Relaxed structures from a DFT study of Se on N's site at the I1 stacking fault on (0001) in AlN (P63mc)

They can include metastable forms and reference structures, such as a clean host or a free molecule. Learned potentials proposed many of the starting structures, and made any amorphous part.

A guest at one site (Al132N131Se, charge +1), relaxed in r2SCAN:
264
Lattice="9.3213 -5.3817 0 0 10.7633 0 -1.5536 0.8969 27.4203" pbc="T T T"
N 4.66 -2.69 1.887
N 7.77 -2.691 1.889
N 0.002 0.001 1.89
N 3.107 0.001 1.89
N 6.214 0.001 1.887
N 1.555 2.69 1.89
N 4.66 2.69 1.89
N 7.77 2.692 1.887
N 0.001 5.38 1.887
N 3.108 5.38 1.887
N 6.216 5.383 1.887
N 1.555 8.074 1.89
Al 7.77 -4.485 2.475
Al 3.108 -1.792 2.475
Al 6.215 -1.794 2.469
Al 1.555 0.897 2.478
Al 4.66 0.896 2.475
Al 7.769 0.897 2.469
Al 0.002 3.587 2.475
Al 3.107 3.587 2.475
Al 6.215 3.588 2.469
Al 1.555 6.278 2.469
Al 4.662 6.279 2.469
Al 0.001 8.971 2.475
N 7.771 -4.487 4.376
N 3.109 -1.791 4.376
N 6.215 -1.794 4.365
N 1.555 0.897 4.381
N 4.659 0.895 4.376
N 7.769 0.897 4.366
N 0.004 3.587 4.376
N 3.105 3.587 4.376
N 6.215 3.588 4.365
N 1.555 6.279 4.365
N 4.662 6.279 4.366
N 0 8.973 4.376
Al 4.664 -2.692 4.948
Al 7.767 -2.689 4.948
Al 6.218 -0.002 4.948
Al 4.664 2.692 4.948
Al 7.766 2.69 4.948
Al 0.001 5.385 4.948
Al 3.108 5.385 4.948
Al 6.213 5.38 4.948
Al 1.554 8.07 4.948
Al 0.003 0.001 4.963
Al 3.106 0.001 4.963
Al 1.554 2.689 4.963
N 4.666 -2.693 6.847
N 7.764 -2.688 6.845
N 6.219 -0.002 6.847
N 4.666 2.694 6.845
N 7.764 2.689 6.847
N 0.001 5.387 6.847
N 3.108 5.387 6.847
N 6.211 5.379 6.847
N 1.554 8.067 6.845
N 0.004 0.002 6.877
N 3.105 0.002 6.877
N 1.554 2.687 6.877
Al 7.755 -4.478 7.421
Al 6.213 -1.793 7.434
Al 4.675 0.904 7.421
Al 7.769 0.897 7.433
Al -0.012 3.597 7.421
Al 3.121 3.597 7.421
Al 6.217 3.589 7.434
Al 1.554 6.277 7.434
Al 4.662 6.279 7.433
Al 0 8.954 7.421
Al 3.109 8.954 7.421
Al 1.554 0.897 7.46
N 6.212 -1.792 9.338
N 4.685 0.907 9.317
N 7.769 0.897 9.336
N -0.019 3.604 9.317
N 3.128 3.604 9.317
N 6.218 3.59 9.338
N 1.554 6.276 9.338
N 4.662 6.279 9.336
N 7.745 6.288 9.317
N -0.003 8.944 9.317
N 3.112 8.944 9.317
N 1.554 0.897 9.427
Al 7.764 -2.688 9.92
Al 3.173 -0.037 9.857
Al 6.225 -0.002 9.923
Al 4.667 2.694 9.92
Al 7.762 2.683 9.923
Al 1.554 2.766 9.857
Al -0.002 5.391 9.923
Al 3.111 5.391 9.923
Al 6.205 5.38 9.923
Al 1.554 8.067 9.92
Al 4.668 8.065 9.923
Al -0.064 10.726 9.857
N 3.162 -0.031 11.75
N 1.554 2.753 11.75
N -0.053 10.733 11.75
N 4.668 -2.694 11.827
N 7.773 -2.693 11.829
N 6.222 -0.004 11.827
N 4.657 2.689 11.829
N 7.762 2.687 11.827
N 0.001 5.39 11.827
N 3.108 5.39 11.827
N 6.209 5.378 11.827
N 1.554 8.078 11.829
Al 1.554 0.897 11.87
Al 6.217 -1.795 12.421
Al 4.674 0.896 12.411
Al 7.769 0.897 12.412
Al -0.004 3.599 12.411
Al 3.113 3.599 12.411
Al 6.214 3.587 12.421
Al 1.554 6.28 12.421
Al 4.662 6.279 12.412
Al 7.757 6.278 12.411
Al -0.006 8.96 12.411
Al 3.115 8.96 12.411
Se 1.555 0.897 14.221
N 6.209 -1.79 14.344
N 4.733 0.899 14.341
N 7.769 0.897 14.326
N -0.036 3.649 14.341
N 3.145 3.649 14.341
N 6.222 3.592 14.344
N 1.555 6.271 14.344
N 4.662 6.279 14.326
N 7.698 6.281 14.341
N -0.033 8.907 14.341
N 3.142 8.907 14.341
Al 4.662 -0.897 14.963
Al 7.733 -0.856 14.953
Al 6.268 1.804 14.953
Al 1.555 4.485 14.963
Al 4.697 4.526 14.953
Al 7.768 4.485 14.963
Al -0.017 7.125 14.953
Al 3.126 7.125 14.953
Al 6.162 7.186 14.953
Al -0.282 1.957 15.057
Al 3.391 1.957 15.057
Al 1.555 9.54 15.057
N 6.208 -3.585 16.853
N 4.658 -0.895 16.86
N 7.763 -0.892 16.853
N -0.035 1.815 16.895
N 3.144 1.815 16.895
N 6.222 1.797 16.853
N 1.555 4.481 16.86
N 4.667 4.49 16.853
N 7.772 4.487 16.86
N 0 7.168 16.853
N 3.11 7.168 16.853
N 1.555 9.825 16.895
Al 1.555 0.897 17.432
Al 6.214 -1.793 17.461
Al 4.685 0.889 17.487
Al 7.769 0.897 17.466
Al -0.004 3.612 17.487
Al 3.113 3.612 17.487
Al 6.216 3.589 17.461
Al 1.555 6.278 17.461
Al 4.662 6.279 17.466
Al 7.745 6.271 17.487
Al -0.018 8.953 17.487
Al 3.127 8.953 17.487
N 1.555 0.897 19.331
N 3.115 -1.798 19.367
N 6.217 -1.794 19.353
N 4.668 0.894 19.367
N 7.769 0.897 19.355
N 0.001 3.596 19.366
N 3.108 3.596 19.366
N 6.214 3.587 19.353
N 1.555 6.281 19.353
N 4.662 6.279 19.355
N 7.762 6.275 19.366
N -0.005 8.966 19.366
Al 1.555 -0.895 19.95
Al 0.002 1.794 19.95
Al 3.107 1.794 19.95
Al 6.212 -3.585 19.962
Al 4.667 -0.899 19.965
Al 7.765 -0.895 19.962
Al 6.218 1.796 19.962
Al 1.555 4.491 19.965
Al 4.665 4.487 19.962
Al 7.764 4.482 19.965
Al 0.001 7.172 19.962
Al 3.108 7.172 19.962
N 6.214 -3.586 21.85
N 1.555 -0.895 21.841
N 7.767 -0.896 21.85
N 0.002 1.793 21.841
N 3.107 1.793 21.841
N 4.663 4.485 21.85
N 0.001 7.174 21.85
N 4.663 -0.897 21.852
N 6.217 1.795 21.85
N 1.555 4.487 21.851
N 7.767 4.484 21.851
N 3.108 7.174 21.85
Al 7.77 -4.484 22.443
Al 3.107 -1.793 22.444
Al 6.215 -1.794 22.449
Al 1.555 0.897 22.443
Al 4.661 0.898 22.444
Al 7.769 0.897 22.448
Al 0.001 3.587 22.443
Al 3.108 3.587 22.443
Al 6.215 3.588 22.45
Al 1.555 6.279 22.45
Al 4.662 6.279 22.448
Al 0.002 8.97 22.443
N 7.769 -4.484 24.335
N 3.107 -1.793 24.335
N 6.215 -1.794 24.339
N 1.554 0.897 24.334
N 4.661 0.898 24.335
N 7.769 0.897 24.339
N 0.001 3.587 24.335
N 3.108 3.587 24.335
N 6.215 3.588 24.339
N 1.554 6.279 24.339
N 4.662 6.279 24.339
N 0.002 8.97 24.335
Al 6.216 -3.588 24.93
Al 1.554 -0.896 24.929
Al 4.661 -0.896 24.929
Al 7.77 -0.897 24.93
Al 0.001 1.794 24.929
Al 3.107 1.794 24.929
Al 6.215 1.794 24.93
Al 1.554 4.484 24.929
Al 4.661 4.485 24.931
Al 7.77 4.486 24.929
Al 0.001 7.177 24.931
Al 3.108 7.176 24.93
N 6.216 -3.588 26.824
N 1.554 -0.896 26.823
N 4.662 -0.897 26.823
N 7.77 -0.897 26.824
N 0.001 1.794 26.823
N 3.107 1.794 26.823
N 6.215 1.794 26.824
N 1.554 4.484 26.823
N 4.661 4.485 26.824
N 7.769 4.486 26.823
N 0.001 7.177 26.824
N 3.108 7.176 26.824
Al 3.107 -1.793 27.412
Al 6.216 -1.794 27.413
Al -1.552 0.897 27.413
Al 1.554 0.897 27.413
Al 4.661 0.898 27.412
Al 0.001 3.587 27.413
Al 3.107 3.587 27.413
Al 6.216 3.588 27.411
Al -1.553 6.278 27.412
Al 1.555 6.278 27.411
Al 4.662 6.279 27.412
Al 0.001 8.971 27.413

A guest at one site (Al132N131Se, charge +1), relaxed in r2SCAN:
264
Lattice="9.3213 -5.3817 0 0 10.7633 0 -1.5536 0.8969 27.4203" pbc="T T T"
N 4.661 -2.691 1.876
N 7.77 -2.689 1.884
N 0.003 0.001 1.884
N 3.105 0.001 1.884
N 6.214 0 1.874
N 1.554 2.691 1.889
N 4.659 2.693 1.884
N 7.768 2.691 1.876
N -0.001 5.379 1.884
N 3.108 5.379 1.884
N 6.215 5.382 1.874
N 1.554 8.072 1.874
Al 6.212 -1.792 2.458
Al 1.554 0.898 2.471
Al 4.663 0.896 2.457
Al 7.765 0.898 2.458
Al 0.001 3.587 2.471
Al 3.106 3.587 2.471
Al 6.217 3.59 2.458
Al 1.554 6.281 2.457
Al 4.664 6.28 2.458
Al 7.766 6.277 2.457
Al 0.001 8.966 2.458
Al 3.107 8.966 2.458
N 6.21 -1.791 4.357
N 1.554 0.899 4.383
N 4.665 0.895 4.354
N 7.763 0.899 4.357
N 0.002 3.587 4.383
N 3.105 3.587 4.383
N 6.219 3.591 4.357
N 1.554 6.284 4.354
N 4.666 6.281 4.357
N 7.764 6.276 4.354
N 0.001 8.964 4.357
N 3.107 8.964 4.357
Al 4.661 -2.691 4.942
Al 7.755 -2.697 4.93
Al 3.12 -0.009 4.93
Al 6.215 0 4.944
Al 4.674 2.685 4.93
Al 7.768 2.691 4.942
Al -0.001 5.396 4.93
Al 3.109 5.396 4.93
Al 6.214 5.381 4.944
Al 1.554 8.073 4.944
Al -0.012 10.755 4.93
Al 1.554 2.691 4.963
N 4.661 -2.691 6.845
N 7.745 -2.7 6.827
N 3.127 -0.016 6.827
N 6.215 0 6.849
N 4.684 2.682 6.827
N 7.768 2.691 6.845
N -0.004 5.406 6.827
N 3.111 5.406 6.827
N 6.214 5.381 6.849
N 1.554 8.073 6.849
N -0.019 10.748 6.827
N 1.554 2.691 6.918
Al 6.205 -1.792 7.431
Al 1.554 0.829 7.364
Al 4.663 0.896 7.432
Al 7.762 0.904 7.431
Al -0.058 3.622 7.363
Al 3.166 3.622 7.364
Al 6.224 3.59 7.431
Al 1.554 6.281 7.432
Al 4.667 6.286 7.431
Al 7.766 6.278 7.432
Al -0.003 8.96 7.431
Al 3.11 8.96 7.431
N 7.78 -4.478 9.346
N 6.206 -1.788 9.336
N 1.554 0.84 9.253
N 4.649 0.904 9.346
N 7.759 0.901 9.336
N -0.049 3.616 9.253
N 3.157 3.616 9.253
N 6.223 3.594 9.336
N 1.554 6.265 9.346
N 4.67 6.282 9.336
N 0.002 8.959 9.336
N 3.106 8.959 9.336
Al 1.554 2.691 9.412
Al 4.661 -2.691 9.921
Al 7.759 -2.68 9.92
Al 3.103 -0.013 9.92
Al 6.207 0.004 9.926
Al 4.67 2.702 9.92
Al 7.768 2.691 9.921
Al -0.014 5.384 9.92
Al 3.121 5.384 9.92
Al 6.222 5.386 9.926
Al 1.554 8.064 9.926
Al 0.005 10.75 9.92
N 4.661 -2.691 11.826
N 7.7 -2.678 11.838
N 3.13 -0.065 11.838
N 6.201 0.008 11.835
Se 1.554 2.691 11.759
N 4.729 2.704 11.838
N 7.768 2.691 11.826
N -0.045 5.434 11.838
N 3.153 5.434 11.838
N 6.228 5.39 11.835
N 1.554 8.057 11.835
N -0.022 10.698 11.838
Al 7.774 -4.481 12.435
Al 6.161 -1.776 12.437
Al 4.655 0.9 12.435
Al 7.726 0.934 12.437
Al 6.268 3.606 12.437
Al 1.554 6.272 12.435
Al 4.703 6.316 12.437
Al -0.011 8.914 12.437
Al 3.118 8.914 12.437
Al 1.554 0.568 12.569
Al -0.285 3.752 12.569
Al 3.393 3.752 12.569
N 7.776 -4.48 14.344
N 4.653 0.902 14.344
N 1.554 6.269 14.344
N 6.204 -1.783 14.351
N 1.554 0.852 14.412
N 7.753 0.901 14.351
N -0.039 3.61 14.412
N 3.146 3.61 14.412
N 6.225 3.599 14.351
N 4.676 6.282 14.351
N 0.004 8.955 14.351
N 3.103 8.955 14.351
Al 6.223 -3.578 14.967
Al 4.648 -0.895 14.967
Al 7.727 -0.873 15.017
Al -0.007 1.79 14.98
Al 3.114 1.79 14.98
Al 6.206 1.804 14.967
Al 1.554 4.493 14.98
Al 4.702 4.509 15.017
Al 7.781 4.487 14.967
Al -0.004 7.163 14.967
Al 3.112 7.163 14.967
Al 1.554 9.819 15.017
N 6.218 -3.584 16.859
N 4.655 -0.896 16.859
N 7.755 -0.889 16.888
N 0.001 1.794 16.865
N 3.107 1.794 16.865
N 6.211 1.798 16.859
N 1.554 4.484 16.865
N 4.674 4.492 16.888
N 7.773 4.486 16.859
N -0.002 7.17 16.859
N 3.109 7.17 16.859
N 1.554 9.851 16.888
Al 7.769 -4.484 17.466
Al 6.206 -1.794 17.473
Al 1.554 0.894 17.466
Al 4.66 0.897 17.466
Al 7.763 0.904 17.473
Al -0.002 3.589 17.466
Al 3.11 3.589 17.466
Al 6.223 3.588 17.473
Al 1.554 6.278 17.466
Al 4.666 6.286 17.473
Al -0.004 8.962 17.473
Al 3.112 8.962 17.473
N 7.767 -4.485 19.355
N 3.11 -1.796 19.36
N 6.211 -1.795 19.36
N 1.554 0.896 19.355
N 4.662 0.897 19.355
N 7.767 0.9 19.36
N 0 3.588 19.355
N 3.108 3.588 19.355
N 6.218 3.587 19.36
N 1.554 6.279 19.355
N 4.662 6.282 19.36
N -0.002 8.967 19.36
Al 6.215 -3.587 19.958
Al 1.554 -0.898 19.953
Al 4.66 -0.896 19.958
Al 7.767 -0.896 19.952
Al 0 1.794 19.953
Al 3.107 1.794 19.953
Al 6.214 1.794 19.958
Al 1.554 4.484 19.953
Al 4.662 4.485 19.953
Al 7.769 4.485 19.958
Al 0 7.175 19.958
Al 3.107 7.175 19.958
N 6.215 -3.588 21.847
N 1.554 -0.897 21.844
N 4.661 -0.896 21.848
N 7.768 -0.897 21.844
N 0 1.794 21.844
N 3.107 1.794 21.844
N 6.214 1.794 21.848
N 1.554 4.485 21.844
N 4.661 4.485 21.844
N 7.768 4.485 21.848
N 0.001 7.175 21.847
N 3.107 7.175 21.848
Al 7.769 -4.484 22.44
Al 3.107 -1.794 22.439
Al 6.215 -1.793 22.44
Al 1.554 0.897 22.438
Al 4.66 0.897 22.44
Al 7.768 0.896 22.44
Al 0 3.588 22.438
Al 3.107 3.588 22.438
Al 6.214 3.588 22.439
Al 1.554 6.277 22.44
Al 4.661 6.278 22.44
Al 0.001 8.969 22.44
N 7.769 -4.484 24.333
N 3.107 -1.794 24.332
N 6.215 -1.794 24.333
N 1.553 0.898 24.331
N 4.66 0.897 24.333
N 7.768 0.896 24.333
N 0 3.588 24.332
N 3.107 3.588 24.331
N 6.214 3.588 24.332
N 1.553 6.278 24.333
N 4.661 6.279 24.333
N 0 8.969 24.333
Al 6.215 -3.587 24.922
Al 1.554 -0.896 24.921
Al 4.661 -0.897 24.921
Al 7.769 -0.897 24.923
Al 0.001 1.795 24.923
Al 3.106 1.794 24.922
Al 6.215 1.794 24.921
Al 1.553 4.484 24.923
Al 4.66 4.484 24.921
Al 7.768 4.485 24.921
Al 0 7.175 24.922
Al 3.107 7.175 24.921
N 6.216 -3.587 26.819
N 1.554 -0.895 26.816
N 4.662 -0.898 26.816
N 7.769 -0.898 26.819
N 0 1.795 26.819
N 3.106 1.795 26.819
N 6.216 1.793 26.816
N 1.553 4.484 26.819
N 4.66 4.484 26.816
N 7.768 4.486 26.816
N 0 7.174 26.819
N 3.106 7.175 26.816
Al 3.107 -1.794 27.399
Al 6.215 -1.793 27.404
Al -1.552 0.897 27.404
Al 1.553 0.897 27.404
Al 4.661 0.897 27.399
Al 0 3.588 27.407
Al 3.106 3.589 27.404
Al 6.214 3.588 27.399
Al -1.554 6.277 27.404
Al 1.554 6.277 27.404
Al 4.661 6.278 27.399
Al 0 8.97 27.399

A guest at one site (Al132N131Se, charge +1), relaxed in r2SCAN:
264
Lattice="9.3213 -5.3817 0 0 10.7633 0 -1.5536 0.8969 27.4203" pbc="T T T"
Al 4.66 -2.691 0.002
Al 7.769 -2.692 0.001
Al 0 -0.001 0
Al 3.107 -0.001 0
Al 6.214 -0.001 0.002
Al 1.554 2.69 0
Al 4.66 2.69 0
Al 7.769 2.69 0.002
Al 0 5.38 0.002
Al 3.107 5.38 0.002
Al 6.215 5.381 0.002
Al 1.554 8.073 0
N 4.661 -2.692 1.893
N 7.769 -2.692 1.893
N 0 0 1.893
N 3.107 -0.001 1.892
N 6.214 -0.001 1.893
N 1.553 2.69 1.892
N 4.66 2.69 1.892
N 7.768 2.69 1.893
N 0 5.38 1.893
N 3.107 5.38 1.893
N 6.215 5.381 1.893
N 1.554 8.072 1.892
Al 7.768 -4.486 2.483
Al 3.107 -1.794 2.482
Al 6.215 -1.795 2.482
Al 1.554 0.896 2.483
Al 4.66 0.896 2.482
Al 7.768 0.896 2.482
Al 0 3.587 2.483
Al 3.107 3.586 2.482
Al 6.214 3.587 2.481
Al 1.554 6.278 2.481
Al 4.661 6.278 2.482
Al 0 8.969 2.482
N 7.768 -4.486 4.379
N 3.107 -1.794 4.376
N 6.215 -1.795 4.376
N 1.554 0.896 4.378
N 4.661 0.896 4.376
N 7.768 0.896 4.376
N 0 3.587 4.378
N 3.107 3.586 4.376
N 6.214 3.587 4.376
N 1.553 6.278 4.376
N 4.661 6.277 4.376
N 0 8.969 4.376
Al 4.661 -2.692 4.96
Al 7.768 -2.692 4.963
Al 0 -0.001 4.963
Al 3.108 -0.001 4.963
Al 6.215 -0.001 4.96
Al 1.554 2.69 4.963
Al 4.66 2.69 4.96
Al 7.768 2.69 4.96
Al 0 5.382 4.962
Al 3.107 5.381 4.96
Al 6.214 5.38 4.962
Al 1.554 8.072 4.96
N 4.661 -2.692 6.856
N 7.768 -2.692 6.862
N 3.109 -0.002 6.861
N 6.215 -0.001 6.856
N 1.554 2.69 6.862
N 4.66 2.689 6.856
N 7.768 2.691 6.856
N 0 5.383 6.86
N 3.107 5.381 6.856
N 6.213 5.38 6.86
N 1.554 8.072 6.856
N 0 10.762 6.862
Al 6.212 -1.793 7.44
Al 1.555 0.895 7.44
Al 4.664 0.897 7.439
Al 7.766 0.898 7.439
Al 0 3.589 7.44
Al 3.11 3.588 7.44
Al 6.214 3.584 7.439
Al 1.556 6.28 7.439
Al 4.658 6.279 7.439
Al 7.766 6.277 7.44
Al 0 8.966 7.44
Al 3.108 8.965 7.439
N 6.211 -1.793 9.339
N 1.558 0.893 9.342
N 4.667 0.897 9.337
N 7.764 0.901 9.337
N 0 3.592 9.342
N 3.11 3.589 9.339
N 6.212 3.581 9.337
N 1.558 6.283 9.337
N 4.654 6.279 9.337
N 7.763 6.275 9.342
N 0 8.965 9.339
N 3.11 8.963 9.337
Al 7.764 -2.689 9.907
Al 3.121 -0.009 9.904
Al 6.217 -0.001 9.924
Al 1.558 2.692 9.907
Al 4.66 2.687 9.924
Al 7.766 2.692 9.924
Al 0 5.396 9.904
Al 3.104 5.381 9.924
Al 6.201 5.373 9.904
Al 1.555 8.074 9.924
Al 4.662 8.069 9.924
Al 0 10.758 9.907
N 7.769 -2.692 11.81
N 0 0 11.81
N 3.135 -0.017 11.8
N 6.224 -0.004 11.831
N 1.553 2.69 11.81
N 4.654 2.683 11.831
N 7.765 2.7 11.831
N 0 5.413 11.8
N 3.098 5.378 11.831
N 6.187 5.365 11.8
N 1.556 8.081 11.831
N 4.668 8.065 11.831
Al 1.589 0.876 12.332
Al 0 3.628 12.332
Al 7.733 6.257 12.332
Al 3.118 -1.798 12.409
Al 6.219 -1.798 12.413
Al 4.669 0.889 12.409
Al 7.77 0.907 12.409
Al 3.102 3.584 12.413
Al 6.204 3.583 12.409
Al 1.551 6.289 12.409
Al 4.652 6.27 12.409
Al 0 8.974 12.413
N 1.591 0.875 14.245
N 0 3.629 14.245
N 7.731 6.257 14.245
N 3.119 -1.796 14.329
N 6.226 -1.802 14.342
N 4.668 0.886 14.329
N 7.773 0.907 14.329
N 3.096 3.58 14.342
N 6.203 3.586 14.329
N 1.549 6.288 14.329
N 4.654 6.268 14.329
N 0 8.982 14.342
Al 0 1.793 14.521
Al 1.567 -0.9 14.921
Al 4.67 -0.903 14.936
Al 7.773 -0.885 14.921
Al 3.116 1.782 14.921
Al 6.214 1.793 14.921
Al 1.549 4.496 14.921
Al 4.651 4.478 14.936
Al 7.755 4.482 14.92
Al 0 7.186 14.936
Al 3.107 7.175 14.921
Al 6.206 7.164 14.92
N 4.675 -0.906 16.847
N 7.745 -0.832 16.841
Se 0 1.793 16.814
N 3.176 1.78 16.841
N 6.215 1.793 16.825
N 7.723 4.431 16.841
N 1.577 4.549 16.841
N 4.647 4.476 16.847
N 0 7.19 16.847
N 3.107 7.175 16.825
N 6.146 7.162 16.841
N 1.599 9.813 16.841
Al 6.223 -1.8 17.447
Al 4.717 0.882 17.44
Al 7.752 0.952 17.44
Al 6.174 3.545 17.44
Al 3.099 3.582 17.447
Al 1.57 6.333 17.44
Al 4.605 6.264 17.44
Al 3.148 8.927 17.44
Al 0 8.978 17.447
Al 1.855 0.722 17.576
Al 0 3.935 17.576
Al 7.467 6.104 17.576
N 6.221 -1.798 19.348
N 4.668 0.894 19.342
N 7.767 0.904 19.342
N 3.101 3.584 19.348
N 6.209 3.582 19.342
N 1.555 6.285 19.342
N 4.654 6.275 19.342
N 0 8.976 19.348
N 3.113 8.964 19.342
N 1.593 0.873 19.406
N 0 3.632 19.406
N 7.729 6.255 19.406
Al 0 1.793 19.94
Al 4.663 -0.899 19.95
Al 7.746 -0.879 19.986
Al 3.135 1.803 19.986
Al 6.215 1.793 19.957
Al 1.576 4.503 19.986
Al 4.659 4.483 19.95
Al 7.763 4.455 19.986
Al 0 7.177 19.951
Al 3.107 7.175 19.957
Al 6.187 7.185 19.986
Al 1.559 9.837 19.986
N 4.66 -0.897 21.843
N 0 1.793 21.832
N 6.215 1.793 21.846
N 4.662 4.485 21.843
N 0 7.173 21.843
N 3.107 7.175 21.846
N 6.206 -3.584 21.863
N 7.76 -0.893 21.863
N 3.116 1.798 21.863
N 1.562 4.489 21.863
N 7.768 4.474 21.863
N 1.554 9.856 21.863
Al 1.554 0.896 22.445
Al 0 3.588 22.445
Al 7.768 6.277 22.445
Al 3.112 -1.797 22.456
Al 6.208 -1.791 22.461
Al 4.666 0.893 22.456
Al 7.768 0.901 22.456
Al 3.114 3.591 22.461
Al 6.21 3.584 22.456
Al 1.554 6.283 22.456
Al 4.656 6.275 22.456
Al 0 8.961 22.461
N 7.769 -4.485 24.334
N 3.11 -1.796 24.342
N 6.213 -1.794 24.345
N 1.553 0.897 24.334
N 4.663 0.894 24.342
N 7.769 0.899 24.342
N 0 3.586 24.334
N 3.109 3.588 24.345
N 6.212 3.586 24.342
N 1.553 6.28 24.342
N 4.659 6.276 24.342
N 0 8.967 24.345
Al 1.555 -0.897 24.936
Al 4.661 -0.898 24.943
Al 7.769 -0.897 24.936
Al 0 1.793 24.935
Al 3.107 1.792 24.936
Al 6.215 1.793 24.941
Al 1.553 4.484 24.936
Al 4.661 4.484 24.943
Al 7.767 4.485 24.936
Al 0 7.175 24.943
Al 3.107 7.175 24.941
Al 6.215 7.174 24.936
N 6.215 -3.589 26.826
N 1.554 -0.897 26.826
N 4.661 -0.898 26.831
N 7.769 -0.898 26.826
N 0 1.793 26.825
N 3.107 1.792 26.826
N 6.214 1.793 26.829
N 1.553 4.484 26.826
N 4.661 4.484 26.83
N 7.768 4.485 26.826
N 0 7.174 26.83
N 3.107 7.175 26.829
